Relaxed crystal structures

Be2PCl (Pna21), relaxed in HSE06:
{"group": "Pna2_1", "cell": {"a": 6.454, "b": 7.912, "c": 5.883}, "sites": [["Be", "4a", 0.0232, 0.1094, 0.375], ["Be", "4a", 0.1978, 0.73, 0.3745], ["P", "4a", 0.0384, 0.1299, 0.0201], ["Cl", "4a", 0.1744, 0.6959, 0.0284]]}

Mg2PI (Pna21), relaxed in HSE06:
{"group": "Pna2_1", "cell": {"a": 7.637, "b": 8.84, "c": 7.175}, "sites": [["Mg", "4a", 0.0478, 0.0856, 0.352], ["Mg", "4a", 0.1052, 0.6656, 0.4346], ["P", "4a", 0.0885, 0.1251, 0.0175], ["I", "4a", 0.0878, 0.6245, 0.0168]]}

Ca2PCl (Fd-3m), relaxed in HSE06:
{"group": "Fd-3m", "origin": 2, "cell": {"a": 11.814}, "sites": [["Ca", "32e", 0.2374, 0.2374, 0.2374], ["P", "16c", 0, 0, 0], ["Cl", "16d", 0.5, 0.5, 0.5]]}

AlBPN (P3m1), relaxed in HSE06:
{"group": "P3m1", "cell": {"a": 3.154, "c": 5.3}, "sites": [["B", "1b", "1/3", "2/3", 0], ["N", "1b", "1/3", "2/3", 0.3009], ["Al", "1c", "2/3", "1/3", 0.4041], ["P", "1c", "2/3", "1/3", 0.8577]]}

CaMgPCl (P-3m1), relaxed in HSE06:
{"group": "P-3m1", "cell": {"a": 4.206, "c": 13.48}, "sites": [["Mg", "2d", "1/3", "2/3", 0.0692], ["P", "2d", "1/3", "2/3", 0.8727], ["Ca", "2c", 0, 0, 0.26], ["Cl", "2d", "1/3", "2/3", 0.3587]]}

CaMgPI (P-3m1), relaxed in HSE06:
{"group": "P-3m1", "cell": {"a": 4.295, "c": 14.847}, "sites": [["Mg", "2d", "1/3", "2/3", 0.0629], ["P", "2d", "1/3", "2/3", 0.8855], ["Ca", "2c", 0, 0, 0.2327], ["I", "2d", "1/3", "2/3", 0.3578]]}

Ca2Mg4P3Cl3 (P-3), relaxed in HSE06:
{"group": "P-3", "cell": {"a": 7.178, "c": 13.153}, "sites": [["Ca", "2c", 0, 0, 0.268], ["Ca", "2d", "1/3", "2/3", 0.7304], ["Mg", "2d", "1/3", "2/3", 0.2485], ["Mg", "6g", 0.3352, 0.0044, 0.0711], ["P", "6g", 0.3323, 0.3374, 0.1315], ["Cl", "6g", 0.6339, 0.6673, 0.3585]]}

CaMgPCl (P63mc), relaxed in HSE06:
{"group": "P6_3mc", "cell": {"a": 4.118, "c": 13.359}, "sites": [["Mg", "2a", 0, 0, 0], ["P", "2b", "1/3", "2/3", 0.5687], ["Ca", "2b", "1/3", "2/3", 0.1893], ["Cl", "2a", 0, 0, 0.3125]]}

Mg2PI (P-3m1), relaxed in HSE06:
{"group": "P-3m1", "cell": {"a": 4.145, "c": 14.211}, "sites": [["Mg", "2d", "1/3", "2/3", 0.0661], ["P", "2d", "1/3", "2/3", 0.8781], ["Mg", "2c", 0, 0, 0.2296], ["I", "2d", "1/3", "2/3", 0.3475]]}
